Relaxed structures: Cmm2 V2MoO8(010) on Pnma MoO3(100)

1 cell of V2MoO8(010) on 1 of MoO3(100), with [100] along [010]; the film is strained by +0.9% and −2.4% in the plane and −0.3% along its normal. The learned potential PET-MAD placed the film on the substrate, for up to three pairs of terminations. DFT then relaxed up to 6 Å on each side of the interface, with the rest of the substrate held and the rest of the film rigid, and the same atoms of each slab alone.

The strained slab of Cmm2 V2MoO8(010) alone (3 Mo, 24 O and 6 V atoms), relaxed in r2SCAN+rVV10:
33
Lattice="3.6869 0 0 0 3.9015 0 0 0 40.32" pbc="T T F"
O 0.668 3.831 6.578
O 2.555 1.936 6.729
V 2.744 3.529 6.99
O 2.693 3.684 8.734
O 2.859 1.692 10.584
Mo 2.933 3.4 10.595
O 0.971 3.724 10.617
O 2.705 3.668 12.459
O 2.719 1.725 14.192
V 2.686 3.299 14.196
O 0.865 3.614 14.587
O 2.709 3.61 16.171
O 0.875 1.721 16.564
V 0.853 3.294 16.556
O 0.863 3.665 18.295
O 0.943 1.675 20.16
Mo 1.033 3.367 20.162
O 2.769 3.705 20.166
O 0.862 3.668 22.033
O 0.875 1.725 23.766
V 0.843 3.299 23.77
O 2.708 3.614 24.161
O 0.865 3.61 25.745
O 2.719 1.721 26.138
V 2.697 3.294 26.13
O 2.706 3.665 27.869
O 2.8 1.678 29.733
Mo 2.885 3.381 29.732
O 0.934 3.705 29.729
O 2.708 3.671 31.601
V 2.631 3.517 33.339
O 2.804 1.924 33.608
O 1.006 3.814 33.724
